Relaxed structures: In0.25Ga0.75Sb/Al0.3125Ga0.6875Sb on InAs(001)

Each layer is strained to the substrate's lattice, and an alloy is one quasirandom cell.

A superlattice of the two layers (Al9Ga32In7Sb48), relaxed in r2SCAN:
96
Lattice="8.6069 0 0 0 8.6069 0 0 0 37.5018" pbc="T T T"
Ga 4.358 0.001 0.798
In 8.563 0.003 0.79
Ga 4.345 4.302 0.799
Ga 8.56 4.305 0.783
Sb 2.143 4.309 2.235
Sb 2.245 8.606 2.321
Sb 6.455 4.294 2.412
Sb 6.374 0.01 2.499
In 2.158 2.179 4.003
Ga 6.435 2.173 4.023
In 2.158 6.432 4.009
Ga 6.434 6.434 3.981
Sb 8.519 2.152 5.642
Sb 4.403 6.443 5.632
Sb 8.494 6.454 5.611
Sb 4.38 2.164 5.663
Ga 4.35 4.318 7.163
Ga 8.553 4.317 7.161
Ga 4.352 8.593 7.164
Ga 8.553 8.591 7.162
Sb 2.16 4.379 8.614
Sb 2.15 8.52 8.633
Sb 6.439 4.303 8.741
Sb 6.452 0.002 8.763
In 2.169 2.157 10.279
Ga 6.433 2.167 10.273
Ga 2.175 6.435 10.254
Ga 6.439 6.442 10.267
Sb 8.598 6.379 11.756
Sb 4.322 6.453 11.839
Sb 4.408 2.144 11.932
Sb 8.499 2.236 11.856
Ga 4.357 4.322 13.417
Ga 8.542 4.336 13.412
Ga 4.374 8.578 13.427
In 8.548 8.581 13.441
Sb 2.144 4.307 14.835
Sb 2.254 0 14.94
Sb 6.448 4.332 15.052
Sb 6.364 8.584 15.157
In 2.167 2.187 16.616
Ga 6.425 2.182 16.621
In 2.169 6.423 16.616
Ga 6.425 6.428 16.67
Sb 8.513 2.156 18.232
Sb 8.527 6.454 18.247
Sb 4.386 2.186 18.285
Sb 4.371 6.424 18.301
Al 4.332 0.004 19.798
Al 8.576 0.003 19.783
Ga 4.333 4.303 19.845
Al 8.578 4.303 19.787
Sb 2.148 0.006 21.314
Sb 2.148 4.301 21.325
Sb 6.464 4.309 21.384
Sb 6.458 8.602 21.373
Al 6.457 2.149 22.909
Ga 2.151 2.152 22.87
Ga 2.152 6.459 22.86
Ga 6.457 6.457 22.903
Sb 0.018 2.152 24.426
Sb 4.287 2.152 24.424
Sb 0.01 6.457 24.411
Sb 4.296 6.457 24.409
Ga 0.007 4.31 25.945
Ga 4.298 4.309 25.944
Ga 0.007 8.603 25.946
Ga 4.299 8.603 25.945
Sb 6.457 0 27.473
Sb 2.152 4.313 27.477
Sb 6.457 4.305 27.474
Sb 2.154 8.599 27.476
Al 2.151 2.151 29.012
Ga 6.457 2.151 29.009
Ga 2.155 6.456 29.004
Ga 6.459 6.456 29.009
Sb 4.309 2.146 30.549
Sb 0.01 6.459 30.543
Sb 4.301 6.459 30.536
Sb 8.603 2.148 30.558
Al 0.009 4.31 32.096
Ga 4.3 4.308 32.056
Al 0.01 8.601 32.112
Al 4.3 8.601 32.108
Sb 2.187 4.304 33.633
Sb 6.428 4.311 33.595
Sb 6.455 8.592 33.646
Sb 2.158 8.606 33.685
Ga 2.184 2.174 35.202
Al 6.435 2.169 35.15
Ga 2.182 6.432 35.205
Ga 6.433 6.429 35.156
Sb 8.594 2.243 36.662
Sb 8.584 6.369 36.662
Sb 4.329 2.153 36.759
Sb 4.336 6.453 36.758
